Relaxed crystal structures

CsAgAu2S2 (C2/m), relaxed in r2SCAN+rVV10:
{"group": "C2/m", "cell": {"a": 10.13, "b": 6.353, "c": 5.222, "beta": 93.89}, "sites": [["Cs", "2a", 0, 0, 0], ["Ag", "2d", 0, 0.5, 0.5], ["Au", "4f", 0.25, 0.25, 0.5], ["S", "4i", 0.3289, 0, 0.7982]]}

Au2S (Pbcm), relaxed in r2SCAN+rVV10:
{"group": "Pbcm", "cell": {"a": 4.833, "b": 7.666, "c": 7.525}, "sites": [["Au", "4a", 0, 0, 0], ["Au", "4d", 0.4574, 0.1639, 0.25], ["S", "4d", 0.2459, 0.4309, 0.25]]}

AuS (C2/m), relaxed in r2SCAN+rVV10:
{"group": "C2/m", "cell": {"a": 8.901, "b": 6.78, "c": 4.562, "beta": 142.54}, "sites": [["Au", "4e", 0.25, 0.25, 0], ["S", "4i", 0.1948, 0, 0.2584]]}

AgAu3S2 (R-3m), relaxed in r2SCAN+rVV10:
{"group": "R-3m", "cell": {"a": 6.428, "c": 11.397}, "sites": [["Ag", "3a", 0, 0, 0], ["Au", "9e", 0.5, 0, 0], ["S", "6c", 0, 0, 0.2142]]}

AuS2 (C2/c), relaxed in r2SCAN+rVV10:
{"group": "C2/c", "cell": {"a": 8.741, "b": 8.248, "c": 8.212, "beta": 109.36}, "sites": [["Au", "4a", 0, 0, 0], ["Au", "4c", 0.25, 0.25, 0], ["S", "8f", 0.2562, 0.0456, 0.1949], ["S", "8f", 0.404, 0.8589, 0.1416]]}

AgAuS (Pbcm), relaxed in r2SCAN+rVV10:
{"group": "Pbcm", "cell": {"a": 4.857, "b": 8.33, "c": 7.011}, "sites": [["Au", "4a", 0, 0, 0], ["Ag", "4d", 0.3996, 0.1507, 0.25], ["S", "4d", 0.2809, 0.4299, 0.25]]}
